Relaxed structures from a DFT study of these cases:
- a 2-atom Co cluster on Pt(111)
- a single Co adatom on Pt(111)
- a 3-atom Co cluster on Pt(111)
- a 4-atom Co cluster on Pt(111)
- a 5-atom Co cluster on Pt(111)
- a 6-atom Co cluster on Pt(111)

They can include metastable forms and reference structures, such as a clean host or a free molecule. Learned potentials proposed many of the starting structures, and made any amorphous part.

A slab (CoPt64, net moment 6 μB), relaxed in r2SCAN+rVV10 with the first 32 atoms held:
65
Lattice="11.1036 0 0 5.5518 9.616 0 0 0 25.3" pbc="T T F"
Pt 1.388 0.801 2
Pt 4.164 0.801 2
Pt 6.94 0.801 2
Pt 9.716 0.801 2
Pt 2.776 3.205 2
Pt 5.552 3.205 2
Pt 8.328 3.205 2
Pt 11.104 3.205 2
Pt 4.164 5.609 2
Pt 6.94 5.609 2
Pt 9.716 5.609 2
Pt 12.492 5.609 2
Pt 5.552 8.013 2
Pt 8.328 8.013 2
Pt 11.104 8.013 2
Pt 13.879 8.013 2
Pt 2.776 1.603 4.266
Pt 5.552 1.603 4.266
Pt 8.328 1.603 4.266
Pt 11.104 1.603 4.266
Pt 4.164 4.007 4.266
Pt 6.94 4.007 4.266
Pt 9.716 4.007 4.266
Pt 12.492 4.007 4.266
Pt 5.552 6.411 4.266
Pt 8.328 6.411 4.266
Pt 11.104 6.411 4.266
Pt 13.879 6.411 4.266
Pt 6.94 8.815 4.266
Pt 9.716 8.815 4.266
Pt 12.492 8.815 4.266
Pt 15.267 8.815 4.266
Pt 2.778 0.002 6.5
Pt 5.552 0.002 6.5
Pt 8.33 0.004 6.509
Pt 11.104 0.004 6.508
Pt 4.165 2.405 6.5
Pt 6.954 2.413 6.521
Pt 9.717 2.414 6.532
Pt 12.479 2.414 6.519
Pt 5.556 4.809 6.509
Pt 8.335 4.806 6.532
Pt 11.097 4.805 6.532
Pt 13.879 4.809 6.508
Pt 4.165 7.214 6.505
Pt 6.943 7.212 6.508
Pt 9.717 7.198 6.519
Pt 12.491 7.212 6.508
Pt 1.4 0.782 8.791
Pt 4.159 0.8 8.798
Pt 6.918 0.782 8.792
Pt 9.713 0.792 8.792
Pt 2.797 3.201 8.793
Pt 5.522 3.199 8.792
Pt 8.241 3.157 8.833
Pt 11.181 3.162 8.835
Pt 4.161 5.614 8.791
Pt 6.928 5.614 8.792
Pt 12.498 5.615 8.789
Pt 9.715 5.7 8.835
Pt 5.543 8.01 8.791
Pt 8.315 8.036 8.791
Pt 11.109 8.037 8.793
Pt 13.881 8.011 8.791
Co 9.677 3.986 10.561

A slab (CoPt64, net moment 4.6 μB), relaxed in r2SCAN+rVV10 with the first 32 atoms held:
65
Lattice="11.1036 0 0 5.5518 9.616 0 0 0 25.3" pbc="T T F"
Pt 1.388 0.801 2
Pt 4.164 0.801 2
Pt 6.94 0.801 2
Pt 9.716 0.801 2
Pt 2.776 3.205 2
Pt 5.552 3.205 2
Pt 8.328 3.205 2
Pt 11.104 3.205 2
Pt 4.164 5.609 2
Pt 6.94 5.609 2
Pt 9.716 5.609 2
Pt 12.492 5.609 2
Pt 5.552 8.013 2
Pt 8.328 8.013 2
Pt 11.104 8.013 2
Pt 13.879 8.013 2
Pt 2.776 1.603 4.266
Pt 5.552 1.603 4.266
Pt 8.328 1.603 4.266
Pt 11.104 1.603 4.266
Pt 4.164 4.007 4.266
Pt 6.94 4.007 4.266
Pt 9.716 4.007 4.266
Pt 12.492 4.007 4.266
Pt 5.552 6.411 4.266
Pt 8.328 6.411 4.266
Pt 11.104 6.411 4.266
Pt 13.879 6.411 4.266
Pt 6.94 8.815 4.266
Pt 9.716 8.815 4.266
Pt 12.492 8.815 4.266
Pt 15.267 8.815 4.266
Pt 2.775 0.003 6.505
Pt 5.557 0.008 6.518
Pt 8.326 0.004 6.545
Pt 11.096 0.007 6.518
Pt 4.163 2.409 6.509
Pt 6.938 2.402 6.522
Pt 9.715 2.401 6.521
Pt 12.49 2.409 6.509
Pt 5.553 4.815 6.505
Pt 8.327 4.807 6.506
Pt 11.101 4.814 6.505
Pt 13.878 4.813 6.509
Pt 6.935 7.219 6.506
Pt 9.719 7.218 6.506
Pt 12.498 7.222 6.517
Pt 15.259 7.221 6.517
Pt 1.399 0.811 8.793
Pt 4.144 0.812 8.793
Pt 6.88 0.854 8.832
Pt 9.766 0.852 8.833
Pt 2.771 3.214 8.793
Pt 5.538 3.236 8.795
Pt 8.324 3.237 8.797
Pt 11.109 3.234 8.795
Pt 4.171 5.604 8.793
Pt 6.941 5.623 8.794
Pt 9.709 5.622 8.794
Pt 12.478 5.605 8.792
Pt 13.877 7.948 8.831
Pt 5.562 8.017 8.79
Pt 8.325 8.021 8.792
Pt 11.088 8.018 8.79
Co 8.314 0.039 10.601

A slab (CoPt64, net moment 3.8 μB), relaxed in RPBE with the first 32 atoms held:
65
Lattice="11.2939 0 0 5.6469 9.7808 0 0 0 25.7336" pbc="T T F"
Pt 1.412 0.815 2.034
Pt 4.235 0.815 2.034
Pt 7.059 0.815 2.034
Pt 9.883 0.815 2.034
Pt 2.824 3.26 2.034
Pt 5.647 3.26 2.034
Pt 8.471 3.26 2.034
Pt 11.294 3.26 2.034
Pt 4.235 5.705 2.034
Pt 7.059 5.705 2.034
Pt 9.883 5.705 2.034
Pt 12.706 5.705 2.034
Pt 5.647 8.15 2.034
Pt 8.471 8.15 2.034
Pt 11.294 8.15 2.034
Pt 14.117 8.15 2.034
Pt 2.824 1.631 4.339
Pt 5.647 1.631 4.339
Pt 8.471 1.631 4.339
Pt 11.294 1.631 4.339
Pt 4.235 4.076 4.339
Pt 7.059 4.076 4.339
Pt 9.883 4.076 4.339
Pt 12.706 4.076 4.339
Pt 5.647 6.521 4.339
Pt 8.471 6.521 4.339
Pt 11.294 6.521 4.339
Pt 14.117 6.521 4.339
Pt 7.059 8.966 4.339
Pt 9.883 8.966 4.339
Pt 12.706 8.966 4.339
Pt 15.529 8.966 4.339
Pt 2.823 0.001 6.607
Pt 5.645 0.001 6.606
Pt 8.471 0.004 6.615
Pt 11.292 0.003 6.615
Pt 4.234 2.444 6.606
Pt 7.075 2.455 6.63
Pt 9.882 2.457 6.645
Pt 12.688 2.455 6.629
Pt 5.65 4.89 6.615
Pt 8.479 4.885 6.645
Pt 11.285 4.886 6.645
Pt 14.115 4.89 6.615
Pt 4.234 7.336 6.613
Pt 7.06 7.334 6.615
Pt 9.881 7.316 6.629
Pt 12.703 7.335 6.615
Pt 1.428 0.795 8.934
Pt 4.233 0.815 8.94
Pt 7.039 0.794 8.934
Pt 9.882 0.802 8.934
Pt 2.85 3.257 8.934
Pt 5.618 3.256 8.934
Pt 4.236 5.712 8.935
Pt 7.047 5.713 8.934
Pt 12.719 5.715 8.933
Pt 5.642 8.149 8.935
Pt 14.122 8.149 8.935
Pt 8.46 8.177 8.934
Pt 11.303 8.178 8.934
Pt 8.377 3.207 8.998
Pt 11.385 3.211 8.998
Pt 9.884 5.811 8.998
Co 9.873 4.071 10.696

A slab (Co2Pt64, net moment 10.6 μB), relaxed in r2SCAN+rVV10 with the first 32 atoms held:
66
Lattice="11.1036 0 0 5.5518 9.616 0 0 0 25.3" pbc="T T F"
Pt 1.388 0.801 2
Pt 4.164 0.801 2
Pt 6.94 0.801 2
Pt 9.716 0.801 2
Pt 2.776 3.205 2
Pt 5.552 3.205 2
Pt 8.328 3.205 2
Pt 11.104 3.205 2
Pt 4.164 5.609 2
Pt 6.94 5.609 2
Pt 9.716 5.609 2
Pt 12.492 5.609 2
Pt 5.552 8.013 2
Pt 8.328 8.013 2
Pt 11.104 8.013 2
Pt 13.879 8.013 2
Pt 2.776 1.603 4.266
Pt 5.552 1.603 4.266
Pt 8.328 1.603 4.266
Pt 11.104 1.603 4.266
Pt 4.164 4.007 4.266
Pt 6.94 4.007 4.266
Pt 9.716 4.007 4.266
Pt 12.492 4.007 4.266
Pt 5.552 6.411 4.266
Pt 8.328 6.411 4.266
Pt 11.104 6.411 4.266
Pt 13.879 6.411 4.266
Pt 6.94 8.815 4.266
Pt 9.716 8.815 4.266
Pt 12.492 8.815 4.266
Pt 15.267 8.815 4.266
Pt 2.776 0.004 6.509
Pt 5.557 0.007 6.498
Pt 4.157 2.413 6.518
Pt 6.948 2.401 6.497
Pt 9.733 2.405 6.518
Pt 12.494 2.414 6.534
Pt 5.543 4.812 6.516
Pt 8.326 4.803 6.499
Pt 11.108 4.806 6.523
Pt 13.877 4.809 6.54
Pt 6.936 7.212 6.508
Pt 9.716 7.213 6.509
Pt 12.496 7.209 6.523
Pt 15.259 7.204 6.534
Pt 5.555 9.614 6.51
Pt 13.887 9.602 6.519
Pt 1.386 0.79 8.8
Pt 4.178 0.777 8.796
Pt 6.949 0.805 8.798
Pt 9.717 0.8 8.804
Pt 2.849 3.139 8.833
Pt 5.589 3.181 8.789
Pt 8.328 3.192 8.797
Pt 4.249 5.574 8.831
Pt 6.962 5.604 8.796
Pt 9.668 5.607 8.79
Pt 12.386 5.668 8.79
Pt 5.557 8.015 8.799
Pt 8.315 8.015 8.795
Pt 11.078 8.052 8.79
Pt 11.067 3.177 8.866
Pt 13.885 8.06 8.864
Co 12.636 4.092 10.633
Co 13.858 6.258 10.635

A slab (Co2Pt64, net moment 10.4 μB), relaxed in r2SCAN+rVV10 with the first 32 atoms held:
66
Lattice="11.1036 0 0 5.5518 9.616 0 0 0 25.3" pbc="T T F"
Pt 1.388 0.801 2
Pt 4.164 0.801 2
Pt 6.94 0.801 2
Pt 9.716 0.801 2
Pt 2.776 3.205 2
Pt 5.552 3.205 2
Pt 8.328 3.205 2
Pt 11.104 3.205 2
Pt 4.164 5.609 2
Pt 6.94 5.609 2
Pt 9.716 5.609 2
Pt 12.492 5.609 2
Pt 5.552 8.013 2
Pt 8.328 8.013 2
Pt 11.104 8.013 2
Pt 13.879 8.013 2
Pt 2.776 1.603 4.266
Pt 5.552 1.603 4.266
Pt 8.328 1.603 4.266
Pt 11.104 1.603 4.266
Pt 4.164 4.007 4.266
Pt 6.94 4.007 4.266
Pt 9.716 4.007 4.266
Pt 12.492 4.007 4.266
Pt 5.552 6.411 4.266
Pt 8.328 6.411 4.266
Pt 11.104 6.411 4.266
Pt 13.879 6.411 4.266
Pt 6.94 8.815 4.266
Pt 9.716 8.815 4.266
Pt 12.492 8.815 4.266
Pt 15.267 8.815 4.266
Pt 0.012 0.002 6.5
Pt 2.792 0.011 6.52
Pt 5.556 0.008 6.542
Pt 8.335 0.006 6.513
Pt 4.173 2.408 6.53
Pt 6.947 2.412 6.539
Pt 9.714 2.414 6.525
Pt 12.493 2.41 6.506
Pt 5.558 4.804 6.516
Pt 8.336 4.807 6.524
Pt 11.109 4.816 6.511
Pt 13.882 4.82 6.506
Pt 4.176 7.216 6.498
Pt 6.957 7.21 6.506
Pt 9.73 7.222 6.521
Pt 12.489 7.227 6.523
Pt 1.387 0.812 8.8
Pt 4.107 0.849 8.841
Pt 7.057 0.763 8.786
Pt 9.78 0.808 8.797
Pt 2.754 3.239 8.795
Pt 11.122 3.224 8.805
Pt 5.498 3.27 8.832
Pt 4.171 5.641 8.799
Pt 6.956 5.625 8.803
Pt 9.728 5.625 8.807
Pt 12.503 5.618 8.803
Pt 5.58 8.019 8.796
Pt 8.335 8.02 8.798
Pt 13.929 7.991 8.792
Pt 8.388 3.248 8.874
Pt 11.115 7.977 8.861
Co 5.57 0.168 10.634
Co 6.806 2.373 10.641

A slab (Co2Pt64, net moment 5.6 μB), relaxed in RPBE with the first 32 atoms held:
66
Lattice="11.2939 0 0 5.6469 9.7808 0 0 0 25.7336" pbc="T T F"
Pt 1.412 0.815 2.034
Pt 4.235 0.815 2.034
Pt 7.059 0.815 2.034
Pt 9.883 0.815 2.034
Pt 2.824 3.26 2.034
Pt 5.647 3.26 2.034
Pt 8.471 3.26 2.034
Pt 11.294 3.26 2.034
Pt 4.235 5.705 2.034
Pt 7.059 5.705 2.034
Pt 9.883 5.705 2.034
Pt 12.706 5.705 2.034
Pt 5.647 8.15 2.034
Pt 8.471 8.15 2.034
Pt 11.294 8.15 2.034
Pt 14.117 8.15 2.034
Pt 2.824 1.631 4.339
Pt 5.647 1.631 4.339
Pt 8.471 1.631 4.339
Pt 11.294 1.631 4.339
Pt 4.235 4.076 4.339
Pt 7.059 4.076 4.339
Pt 9.883 4.076 4.339
Pt 12.706 4.076 4.339
Pt 5.647 6.521 4.339
Pt 8.471 6.521 4.339
Pt 11.294 6.521 4.339
Pt 14.117 6.521 4.339
Pt 7.059 8.966 4.339
Pt 9.883 8.966 4.339
Pt 12.706 8.966 4.339
Pt 15.529 8.966 4.339
Pt 2.815 0.01 6.617
Pt 5.645 0.014 6.604
Pt 11.29 0.003 6.62
Pt 7.063 2.444 6.604
Pt 9.898 2.449 6.635
Pt 4.219 2.458 6.626
Pt 12.702 2.463 6.648
Pt 5.628 4.9 6.625
Pt 8.458 4.886 6.604
Pt 11.287 4.89 6.628
Pt 7.047 7.34 6.617
Pt 9.873 7.342 6.616
Pt 12.704 7.343 6.629
Pt 15.512 7.331 6.648
Pt 14.122 9.766 6.635
Pt 14.107 4.897 6.655
Pt 1.394 0.817 8.947
Pt 4.236 0.809 8.939
Pt 7.062 0.824 8.943
Pt 5.678 3.244 8.928
Pt 8.466 3.256 8.943
Pt 7.066 5.71 8.939
Pt 9.803 5.719 8.933
Pt 12.544 5.8 8.918
Pt 5.638 8.167 8.947
Pt 8.439 8.17 8.942
Pt 11.243 8.215 8.933
Pt 9.875 0.821 8.953
Pt 2.888 3.208 8.997
Pt 11.264 3.265 9.036
Pt 4.313 5.678 8.996
Pt 14.1 8.176 9.037
Co 12.955 4.253 10.814
Co 14.087 6.217 10.815

A slab (Co3Pt64, net moment 12.9 μB), relaxed in r2SCAN+rVV10 with the first 32 atoms held:
67
Lattice="11.1036 0 0 5.5518 9.616 0 0 0 25.3" pbc="T T F"
Pt 1.388 0.801 2
Pt 4.164 0.801 2
Pt 6.94 0.801 2
Pt 9.716 0.801 2
Pt 2.776 3.205 2
Pt 5.552 3.205 2
Pt 8.328 3.205 2
Pt 11.104 3.205 2
Pt 4.164 5.609 2
Pt 6.94 5.609 2
Pt 9.716 5.609 2
Pt 12.492 5.609 2
Pt 5.552 8.013 2
Pt 8.328 8.013 2
Pt 11.104 8.013 2
Pt 13.879 8.013 2
Pt 2.776 1.603 4.266
Pt 5.552 1.603 4.266
Pt 8.328 1.603 4.266
Pt 11.104 1.603 4.266
Pt 4.164 4.007 4.266
Pt 6.94 4.007 4.266
Pt 9.716 4.007 4.266
Pt 12.492 4.007 4.266
Pt 5.552 6.411 4.266
Pt 8.328 6.411 4.266
Pt 11.104 6.411 4.266
Pt 13.879 6.411 4.266
Pt 6.94 8.815 4.266
Pt 9.716 8.815 4.266
Pt 12.492 8.815 4.266
Pt 15.267 8.815 4.266
Pt 2.772 -0.001 6.511
Pt 5.554 -0.001 6.511
Pt 4.163 2.408 6.511
Pt 6.942 2.406 6.503
Pt 9.715 2.396 6.516
Pt 12.487 2.406 6.502
Pt 5.552 4.816 6.53
Pt 8.319 4.813 6.516
Pt 11.11 4.813 6.515
Pt 13.877 4.817 6.53
Pt 6.932 7.208 6.53
Pt 9.715 7.209 6.502
Pt 12.497 7.208 6.531
Pt 15.266 7.213 6.544
Pt 13.885 9.613 6.531
Pt 16.647 9.613 6.53
Pt 1.404 0.835 8.8
Pt 4.161 0.802 8.799
Pt 6.919 0.835 8.801
Pt 2.754 3.174 8.801
Pt 5.568 3.174 8.801
Pt 8.333 3.211 8.802
Pt 11.093 3.212 8.802
Pt 4.161 5.499 8.813
Pt 9.713 5.602 8.802
Pt 8.363 8.014 8.8
Pt 11.063 8.015 8.801
Pt 5.647 8.07 8.814
Pt 13.779 8.07 8.816
Pt 9.713 0.841 8.885
Pt 6.97 5.591 8.886
Pt 12.456 5.592 8.887
Co 5.412 6.491 10.687
Co 14.015 6.49 10.687
Co 15.266 8.659 10.685

A slab (Co3Pt64, net moment 14.5 μB), relaxed in r2SCAN+rVV10 with the first 32 atoms held:
67
Lattice="11.1036 0 0 5.5518 9.616 0 0 0 25.3" pbc="T T F"
Pt 1.388 0.801 2
Pt 4.164 0.801 2
Pt 6.94 0.801 2
Pt 9.716 0.801 2
Pt 2.776 3.205 2
Pt 5.552 3.205 2
Pt 8.328 3.205 2
Pt 11.104 3.205 2
Pt 4.164 5.609 2
Pt 6.94 5.609 2
Pt 9.716 5.609 2
Pt 12.492 5.609 2
Pt 5.552 8.013 2
Pt 8.328 8.013 2
Pt 11.104 8.013 2
Pt 13.879 8.013 2
Pt 2.776 1.603 4.266
Pt 5.552 1.603 4.266
Pt 8.328 1.603 4.266
Pt 11.104 1.603 4.266
Pt 4.164 4.007 4.266
Pt 6.94 4.007 4.266
Pt 9.716 4.007 4.266
Pt 12.492 4.007 4.266
Pt 5.552 6.411 4.266
Pt 8.328 6.411 4.266
Pt 11.104 6.411 4.266
Pt 13.879 6.411 4.266
Pt 6.94 8.815 4.266
Pt 9.716 8.815 4.266
Pt 12.492 8.815 4.266
Pt 15.267 8.815 4.266
Pt 0.002 0.001 6.512
Pt 5.554 -0.001 6.514
Pt 1.393 2.398 6.5
Pt 4.175 2.405 6.528
Pt 6.934 2.405 6.528
Pt 9.715 2.398 6.499
Pt 2.774 4.805 6.507
Pt 5.554 4.803 6.541
Pt 8.335 4.805 6.506
Pt 11.106 4.809 6.498
Pt 4.166 7.215 6.537
Pt 6.944 7.216 6.537
Pt 9.714 7.217 6.526
Pt 12.499 7.217 6.526
Pt 8.335 9.607 6.528
Pt 13.878 9.606 6.528
Pt 1.409 0.828 8.805
Pt 4.175 0.793 8.819
Pt 6.939 0.793 8.818
Pt 9.705 0.828 8.804
Pt 2.757 3.163 8.804
Pt 8.357 3.164 8.803
Pt 11.109 3.199 8.797
Pt 4.067 5.537 8.78
Pt 7.045 5.539 8.779
Pt 9.759 5.6 8.801
Pt 12.458 5.599 8.801
Pt 11.109 8.013 8.816
Pt 5.558 8.125 8.806
Pt 5.556 3.153 8.898
Pt 8.374 8.028 8.888
Pt 13.845 8.027 8.888
Co 5.558 5.056 10.671
Co 4.319 7.1 10.667
Co 6.799 7.102 10.668

A slab (Co3Pt64, net moment 15.5 μB), relaxed in r2SCAN+rVV10 with the first 32 atoms held:
67
Lattice="11.1036 0 0 5.5518 9.616 0 0 0 25.3" pbc="T T F"
Pt 1.388 0.801 2
Pt 4.164 0.801 2
Pt 6.94 0.801 2
Pt 9.716 0.801 2
Pt 2.776 3.205 2
Pt 5.552 3.205 2
Pt 8.328 3.205 2
Pt 11.104 3.205 2
Pt 4.164 5.609 2
Pt 6.94 5.609 2
Pt 9.716 5.609 2
Pt 12.492 5.609 2
Pt 5.552 8.013 2
Pt 8.328 8.013 2
Pt 11.104 8.013 2
Pt 13.879 8.013 2
Pt 2.776 1.603 4.266
Pt 5.552 1.603 4.266
Pt 8.328 1.603 4.266
Pt 11.104 1.603 4.266
Pt 4.164 4.007 4.266
Pt 6.94 4.007 4.266
Pt 9.716 4.007 4.266
Pt 12.492 4.007 4.266
Pt 5.552 6.411 4.266
Pt 8.328 6.411 4.266
Pt 11.104 6.411 4.266
Pt 13.879 6.411 4.266
Pt 6.94 8.815 4.266
Pt 9.716 8.815 4.266
Pt 12.492 8.815 4.266
Pt 15.267 8.815 4.266
Pt 8.324 0.005 6.521
Pt 11.101 0.005 6.523
Pt 1.395 2.399 6.539
Pt 4.161 2.426 6.506
Pt 6.929 2.398 6.542
Pt 9.713 2.404 6.51
Pt 5.554 4.803 6.521
Pt 8.326 4.806 6.51
Pt 11.101 4.807 6.51
Pt 13.874 4.806 6.517
Pt 4.163 7.212 6.507
Pt 6.942 7.208 6.523
Pt 9.714 7.221 6.538
Pt 12.487 7.209 6.517
Pt 8.302 9.602 6.511
Pt 11.121 9.603 6.506
Pt 4.175 0.808 8.642
Pt 9.709 0.796 8.814
Pt 8.334 3.209 8.807
Pt 11.082 3.209 8.805
Pt 4.159 5.615 8.8
Pt 6.932 5.607 8.813
Pt 9.707 5.589 8.804
Pt 12.488 5.608 8.814
Pt 5.538 8.006 8.8
Pt 13.881 8.008 8.801
Pt 1.326 0.814 8.87
Pt 6.993 0.813 8.88
Pt 5.588 3.247 8.88
Pt 2.72 3.256 8.864
Pt 11.119 7.941 8.864
Pt 8.307 7.953 8.87
Co 2.927 0.086 10.673
Co 5.369 0.069 10.674
Co 4.132 2.212 10.674

A slab (Co3Pt64, net moment 9 μB), relaxed in RPBE with the first 32 atoms held:
67
Lattice="11.2939 0 0 5.6469 9.7808 0 0 0 25.7336" pbc="T T F"
Pt 1.412 0.815 2.034
Pt 4.235 0.815 2.034
Pt 7.059 0.815 2.034
Pt 9.883 0.815 2.034
Pt 2.824 3.26 2.034
Pt 5.647 3.26 2.034
Pt 8.471 3.26 2.034
Pt 11.294 3.26 2.034
Pt 4.235 5.705 2.034
Pt 7.059 5.705 2.034
Pt 9.883 5.705 2.034
Pt 12.706 5.705 2.034
Pt 5.647 8.15 2.034
Pt 8.471 8.15 2.034
Pt 11.294 8.15 2.034
Pt 14.117 8.15 2.034
Pt 2.824 1.631 4.339
Pt 5.647 1.631 4.339
Pt 8.471 1.631 4.339
Pt 11.294 1.631 4.339
Pt 4.235 4.076 4.339
Pt 7.059 4.076 4.339
Pt 9.883 4.076 4.339
Pt 12.706 4.076 4.339
Pt 5.647 6.521 4.339
Pt 8.471 6.521 4.339
Pt 11.294 6.521 4.339
Pt 14.117 6.521 4.339
Pt 7.059 8.966 4.339
Pt 9.883 8.966 4.339
Pt 12.706 8.966 4.339
Pt 15.529 8.966 4.339
Pt 2.821 -0.001 6.617
Pt 5.65 -0.001 6.617
Pt 8.478 0 6.638
Pt 11.287 0 6.638
Pt 4.236 2.449 6.617
Pt 7.066 2.45 6.608
Pt 9.883 2.437 6.632
Pt 12.699 2.45 6.608
Pt 5.65 4.897 6.638
Pt 8.463 4.896 6.632
Pt 11.303 4.896 6.632
Pt 14.116 4.897 6.638
Pt 7.055 7.331 6.638
Pt 9.883 7.328 6.608
Pt 12.711 7.331 6.639
Pt 4.236 7.336 6.657
Pt 4.236 0.816 8.946
Pt 1.436 0.854 8.943
Pt 7.036 0.854 8.943
Pt 2.803 3.221 8.943
Pt 5.669 3.221 8.943
Pt 4.236 5.578 8.949
Pt 5.759 8.215 8.949
Pt 8.516 8.153 8.943
Pt 11.25 8.153 8.943
Pt 14.007 8.215 8.949
Pt 9.883 0.843 9.049
Pt 8.48 3.266 8.952
Pt 11.286 3.266 8.952
Pt 7.083 5.693 9.049
Pt 9.883 5.696 8.952
Pt 12.683 5.693 9.049
Co 5.428 6.648 10.855
Co 14.338 6.649 10.855
Co 15.53 8.713 10.854

A slab (Co4Pt64, net moment 16 μB), relaxed in r2SCAN+rVV10 with the first 32 atoms held:
68
Lattice="11.1036 0 0 5.5518 9.616 0 0 0 25.3" pbc="T T F"
Pt 1.388 0.801 2
Pt 4.164 0.801 2
Pt 6.94 0.801 2
Pt 9.716 0.801 2
Pt 2.776 3.205 2
Pt 5.552 3.205 2
Pt 8.328 3.205 2
Pt 11.104 3.205 2
Pt 4.164 5.609 2
Pt 6.94 5.609 2
Pt 9.716 5.609 2
Pt 12.492 5.609 2
Pt 5.552 8.013 2
Pt 8.328 8.013 2
Pt 11.104 8.013 2
Pt 13.879 8.013 2
Pt 2.776 1.603 4.266
Pt 5.552 1.603 4.266
Pt 8.328 1.603 4.266
Pt 11.104 1.603 4.266
Pt 4.164 4.007 4.266
Pt 6.94 4.007 4.266
Pt 9.716 4.007 4.266
Pt 12.492 4.007 4.266
Pt 5.552 6.411 4.266
Pt 8.328 6.411 4.266
Pt 11.104 6.411 4.266
Pt 13.879 6.411 4.266
Pt 6.94 8.815 4.266
Pt 9.716 8.815 4.266
Pt 12.492 8.815 4.266
Pt 15.267 8.815 4.266
Pt 2.772 0.002 6.502
Pt 5.553 0.001 6.51
Pt 1.389 2.404 6.517
Pt 4.159 2.412 6.532
Pt 6.949 2.405 6.526
Pt 9.707 2.414 6.518
Pt 5.567 4.803 6.517
Pt 8.332 4.811 6.533
Pt 11.111 4.817 6.52
Pt 13.861 4.794 6.51
Pt 6.935 7.211 6.541
Pt 9.719 7.215 6.513
Pt 12.507 7.207 6.539
Pt 15.273 7.235 6.503
Pt 5.552 9.611 6.523
Pt 13.879 9.609 6.52
Pt 4.152 5.646 8.657
Pt 1.389 0.814 8.809
Pt 4.158 0.771 8.802
Pt 6.963 0.788 8.807
Pt 9.727 0.826 8.798
Pt 5.544 3.105 8.811
Pt 11.109 3.207 8.801
Pt 9.754 5.621 8.818
Pt 7.049 5.684 8.845
Pt 11.116 8.023 8.807
Pt 8.36 8.056 8.81
Pt 2.758 3.178 8.895
Pt 8.345 3.214 8.895
Pt 12.445 5.599 8.879
Pt 5.58 8.063 8.907
Pt 13.878 8.078 8.877
Co 6.744 4.102 10.716
Co 4.312 4.217 10.702
Co 5.433 6.242 10.715
Co 14.058 6.347 10.692

A slab (Co4Pt64, net moment 14.8 μB), relaxed in r2SCAN+rVV10 with the first 32 atoms held:
68
Lattice="11.1036 0 0 5.5518 9.616 0 0 0 25.3" pbc="T T F"
Pt 1.388 0.801 2
Pt 4.164 0.801 2
Pt 6.94 0.801 2
Pt 9.716 0.801 2
Pt 2.776 3.205 2
Pt 5.552 3.205 2
Pt 8.328 3.205 2
Pt 11.104 3.205 2
Pt 4.164 5.609 2
Pt 6.94 5.609 2
Pt 9.716 5.609 2
Pt 12.492 5.609 2
Pt 5.552 8.013 2
Pt 8.328 8.013 2
Pt 11.104 8.013 2
Pt 13.879 8.013 2
Pt 2.776 1.603 4.266
Pt 5.552 1.603 4.266
Pt 8.328 1.603 4.266
Pt 11.104 1.603 4.266
Pt 4.164 4.007 4.266
Pt 6.94 4.007 4.266
Pt 9.716 4.007 4.266
Pt 12.492 4.007 4.266
Pt 5.552 6.411 4.266
Pt 8.328 6.411 4.266
Pt 11.104 6.411 4.266
Pt 13.879 6.411 4.266
Pt 6.94 8.815 4.266
Pt 9.716 8.815 4.266
Pt 12.492 8.815 4.266
Pt 15.267 8.815 4.266
Pt 2.776 0.019 6.516
Pt 1.39 2.407 6.533
Pt 4.164 2.409 6.533
Pt 6.942 2.406 6.516
Pt 9.716 2.405 6.515
Pt 2.776 4.796 6.52
Pt 5.56 4.81 6.521
Pt 8.328 4.824 6.541
Pt 11.095 4.81 6.522
Pt 4.166 7.214 6.523
Pt 6.916 7.204 6.51
Pt 9.733 7.205 6.512
Pt 12.489 7.214 6.522
Pt 5.556 9.61 6.539
Pt 11.101 9.61 6.537
Pt 13.881 9.614 6.505
Pt 8.311 8.007 8.662
Pt 1.282 0.84 8.842
Pt 6.977 0.803 8.809
Pt 9.67 0.806 8.811
Pt 4.269 0.85 8.838
Pt 5.565 3.23 8.818
Pt 8.325 3.206 8.811
Pt 11.089 3.223 8.815
Pt 4.153 5.609 8.807
Pt 12.501 5.606 8.802
Pt 13.882 8.003 8.813
Pt 2.776 3.22 8.896
Pt 6.9 5.572 8.88
Pt 9.756 5.572 8.88
Pt 5.505 8.003 8.911
Pt 11.147 8.002 8.896
Co 2.766 1.408 10.717
Co 8.353 6.604 10.688
Co 7.14 8.821 10.719
Co 9.518 8.804 10.709

A slab (Co4Pt64, net moment 12.7 μB), relaxed in r2SCAN+rVV10 with the first 32 atoms held:
68
Lattice="11.1036 0 0 5.5518 9.616 0 0 0 25.3" pbc="T T F"
Pt 1.388 0.801 2
Pt 4.164 0.801 2
Pt 6.94 0.801 2
Pt 9.716 0.801 2
Pt 2.776 3.205 2
Pt 5.552 3.205 2
Pt 8.328 3.205 2
Pt 11.104 3.205 2
Pt 4.164 5.609 2
Pt 6.94 5.609 2
Pt 9.716 5.609 2
Pt 12.492 5.609 2
Pt 5.552 8.013 2
Pt 8.328 8.013 2
Pt 11.104 8.013 2
Pt 13.879 8.013 2
Pt 2.776 1.603 4.266
Pt 5.552 1.603 4.266
Pt 8.328 1.603 4.266
Pt 11.104 1.603 4.266
Pt 4.164 4.007 4.266
Pt 6.94 4.007 4.266
Pt 9.716 4.007 4.266
Pt 12.492 4.007 4.266
Pt 5.552 6.411 4.266
Pt 8.328 6.411 4.266
Pt 11.104 6.411 4.266
Pt 13.879 6.411 4.266
Pt 6.94 8.815 4.266
Pt 9.716 8.815 4.266
Pt 12.492 8.815 4.266
Pt 15.267 8.815 4.266
Pt 0.013 0.004 6.511
Pt 2.793 0.011 6.523
Pt 5.555 0.001 6.537
Pt 8.334 0.004 6.514
Pt 1.403 2.413 6.505
Pt 4.177 2.4 6.525
Pt 6.946 2.41 6.505
Pt 9.726 2.414 6.512
Pt 5.569 4.819 6.525
Pt 8.329 4.819 6.525
Pt 11.121 4.818 6.523
Pt 13.882 4.822 6.525
Pt 4.171 7.215 6.505
Pt 6.949 7.208 6.525
Pt 9.727 7.219 6.544
Pt 12.494 7.215 6.537
Pt 1.39 0.846 8.802
Pt 6.977 0.847 8.808
Pt 9.736 0.814 8.801
Pt 2.808 3.224 8.803
Pt 5.569 3.229 8.809
Pt 8.329 3.184 8.804
Pt 11.142 3.186 8.802
Pt 9.732 5.509 8.778
Pt 4.193 5.614 8.809
Pt 5.534 8.027 8.804
Pt 13.937 8.025 8.808
Pt 8.249 8.079 8.778
Pt 11.222 8.083 8.835
Pt 4.186 0.848 8.897
Pt 6.95 5.616 8.913
Pt 12.542 5.606 8.897
Co 10.983 6.437 10.691
Co 8.565 6.548 10.715
Co 9.678 8.698 10.691
Co 9.853 7.292 12.509
